Relaxed point defects in Ti3Ta4Mg2N9 (R-3m)

Each is one defect in a periodic cell, named by the atoms that it adds and removes. Nearby atoms may have rearranged, and its site needn't be the most stable one. Unless it was free, the lattice is the bulk crystal's, which may come from another functional.

O in place of one N atom (Mg24N107OTa48Ti36, net moment 5 μB), relaxed in r2SCAN:
216
Lattice="9.0189 0 0 0 -10.4105 -0.0044 -13.5284 -0.8775 -23.4204" pbc="T T T"
N -10.522 -9.55 -22.166
N -7.516 -9.55 -22.166
N -4.509 -9.55 -22.165
N -12.025 -6.945 -22.157
N -9.019 -6.945 -22.157
N -6.013 -6.945 -22.157
N -10.522 -4.345 -22.163
N -7.516 -4.345 -22.163
N -4.509 -4.345 -22.163
N -12.025 -1.74 -22.155
N -9.019 -1.74 -22.155
N -6.012 -1.74 -22.155
Ta -9.019 -10.414 -20.816
Ta -6.013 -10.415 -20.816
Ta -3.006 -10.415 -20.816
Ta -10.522 -7.813 -20.812
Ta -7.516 -7.813 -20.812
Ta -4.509 -7.813 -20.812
Ta -9.019 -5.21 -20.814
Ta -6.013 -5.21 -20.813
Ta -3.006 -5.21 -20.813
Ta -10.522 -2.608 -20.81
Ta -7.516 -2.608 -20.81
Ta -4.509 -2.608 -20.81
N -10.522 -9.547 -19.46
N -7.516 -9.547 -19.46
N -4.509 -9.547 -19.46
N -9.019 -6.945 -19.456
N -6.013 -6.945 -19.457
N -3.006 -6.945 -19.457
N -10.522 -4.342 -19.457
N -7.516 -4.342 -19.457
N -4.509 -4.342 -19.458
N -9.019 -1.74 -19.455
N -6.013 -1.74 -19.455
N -3.006 -1.74 -19.455
Ti -9.019 -8.681 -18.184
Ti -6.013 -8.679 -18.185
Ti -3.006 -8.679 -18.185
Ti -7.516 -6.078 -18.184
Ti -4.509 -6.077 -18.185
Ti -1.503 -6.078 -18.184
Ti -9.019 -3.476 -18.183
Ti -6.012 -3.475 -18.182
Ti -3.007 -3.475 -18.182
Ti -7.516 -0.873 -18.183
Ti -4.509 -0.871 -18.183
Ti -1.503 -0.873 -18.183
N -6.014 -10.415 -17.051
N -3.005 -10.415 -17.051
N -9.019 -10.414 -17.05
N -7.517 -7.812 -17.043
N -4.509 -7.813 -17.048
N -1.502 -7.812 -17.043
N -9.019 -5.212 -17.042
N -6.014 -5.211 -17.047
N -3.005 -5.211 -17.047
N -7.517 -2.608 -17.046
N -4.509 -2.608 -17.047
N -1.502 -2.608 -17.046
Ta -7.517 -9.548 -15.665
Ta -4.509 -9.548 -15.669
Ta -1.502 -9.548 -15.665
Ta -9.019 -6.946 -15.661
Ta -6.013 -6.945 -15.663
Ta -3.006 -6.945 -15.663
Ta -7.516 -4.345 -15.662
Ta -4.509 -4.345 -15.662
Ta -1.503 -4.345 -15.662
Ta -9.019 -1.74 -15.662
Ta -6.013 -1.741 -15.663
Ta -3.006 -1.741 -15.663
N -6.013 -10.415 -14.442
N -3.006 -10.415 -14.442
N 0 -10.415 -14.441
N -7.523 -7.809 -14.424
N -4.509 -7.813 -14.439
N -1.496 -7.809 -14.424
N -6.013 -5.211 -14.438
N -3.006 -5.211 -14.438
N 0 -5.218 -14.423
N -7.516 -2.608 -14.438
N -4.509 -2.609 -14.441
N -1.503 -2.608 -14.438
Mg -6.017 -8.676 -12.915
Mg -3.002 -8.676 -12.915
Mg 0 -8.682 -12.894
Mg -4.509 -6.096 -12.882
Mg -1.501 -6.077 -12.893
Mg 1.501 -6.077 -12.893
Mg -6.014 -3.477 -12.888
Mg -3.005 -3.477 -12.888
Mg 0 -3.473 -12.91
Mg -4.509 -0.867 -12.898
Mg -1.513 -0.867 -12.888
Mg 1.513 -0.867 -12.888
N -4.509 -9.531 -11.722
N -1.494 -9.532 -11.714
N 1.494 -9.532 -11.714
N -6.041 -6.945 -11.713
N -2.978 -6.945 -11.713
O 0 -6.945 -11.713
N -4.509 -4.36 -11.704
N -1.494 -4.359 -11.712
N 1.494 -4.359 -11.712
N -5.995 -1.74 -11.711
N -3.024 -1.74 -11.711
N 0 -1.74 -11.711
Mg -6.014 -10.413 -10.538
Mg -3.005 -10.413 -10.538
Mg 0 -10.418 -10.516
Mg -4.509 -7.795 -10.544
Mg -1.501 -7.813 -10.533
Mg 1.501 -7.813 -10.533
Mg -6.017 -5.215 -10.511
Mg -3.002 -5.215 -10.511
Mg 0 -5.208 -10.532
Mg -4.509 -2.613 -10.523
Mg -1.513 -2.613 -10.534
Mg 1.513 -2.613 -10.534
N -3.006 -8.679 -8.988
N 0 -8.672 -9.003
N 3.006 -8.679 -8.988
N -4.509 -6.078 -8.987
N -1.496 -6.081 -9.002
N 1.496 -6.081 -9.002
N -3.006 -3.476 -8.984
N 0 -3.476 -8.985
N 3.006 -3.476 -8.984
N -4.509 -0.871 -8.981
N -1.503 -0.872 -8.984
N 1.503 -0.872 -8.984
Ta -1.503 -9.546 -7.764
Ta 1.503 -9.546 -7.764
Ta 4.509 -9.545 -7.764
Ta -3.006 -6.946 -7.763
Ta 0 -6.945 -7.765
Ta 3.006 -6.946 -7.763
Ta -1.502 -4.343 -7.761
Ta 1.502 -4.343 -7.761
Ta 4.509 -4.342 -7.757
Ta -3.006 -1.739 -7.758
Ta 0 -1.741 -7.759
Ta 3.006 -1.739 -7.758
N -3.005 -8.679 -6.379
N 0 -8.679 -6.384
N 3.005 -8.679 -6.379
N -1.502 -6.079 -6.383
N 1.502 -6.079 -6.383
N 4.509 -6.078 -6.378
N -3.005 -3.476 -6.375
N 0 -3.476 -6.376
N 3.005 -3.476 -6.375
N -1.502 -0.872 -6.375
N 1.502 -0.872 -6.375
N 4.509 -0.872 -6.374
Ti -3.007 -10.416 -5.244
Ti 0 -10.414 -5.243
Ti 3.007 -10.416 -5.244
Ti -1.503 -7.813 -5.242
Ti 1.503 -7.813 -5.242
Ti 4.509 -7.814 -5.241
Ti -3.006 -5.212 -5.241
Ti 0 -5.21 -5.242
Ti 3.006 -5.212 -5.241
Ti -1.503 -2.607 -5.238
Ti 1.503 -2.607 -5.238
Ti 4.509 -2.609 -5.239
N -1.503 -9.549 -3.968
N 1.503 -9.549 -3.968
N 4.509 -9.549 -3.968
N 0 -6.946 -3.97
N 3.006 -6.946 -3.969
N 6.013 -6.946 -3.969
N -1.503 -4.344 -3.966
N 1.503 -4.344 -3.966
N 4.509 -4.344 -3.966
N 0 -1.74 -3.966
N 3.006 -1.74 -3.966
N 6.013 -1.74 -3.966
Ta 0 -8.681 -2.612
Ta 3.006 -8.681 -2.613
Ta 6.013 -8.681 -2.613
Ta -1.503 -6.077 -2.614
Ta 1.503 -6.077 -2.614
Ta 4.509 -6.077 -2.614
Ta 0 -3.476 -2.61
Ta 3.006 -3.476 -2.61
Ta 6.013 -3.476 -2.61
Ta -1.503 -0.872 -2.611
Ta 1.503 -0.872 -2.611
Ta 4.509 -0.872 -2.611
N 1.503 -9.546 -1.263
N 4.509 -9.546 -1.263
N 7.516 -9.546 -1.263
N 0 -6.946 -1.269
N 3.006 -6.946 -1.269
N 6.013 -6.946 -1.269
N 1.503 -4.341 -1.26
N 4.509 -4.341 -1.261
N 7.516 -4.341 -1.26
N 0 -1.74 -1.267
N 3.006 -1.74 -1.267
N 6.012 -1.74 -1.267
Ti 1.503 -7.793 -0.002
Ti 4.509 -7.793 -0.001
Ti 7.516 -7.793 -0.002
Ti 0 -5.22 -0.004
Ti 3.006 -5.22 -0.004
Ti 6.013 -5.22 -0.004
Ti 1.503 -2.588 0.001
Ti 4.509 -2.589 0.001
Ti 7.516 -2.588 0.001
Ti 0 -0.014 -0.002
Ti 3.006 -0.014 -0.002
Ti 6.013 -0.014 -0.002
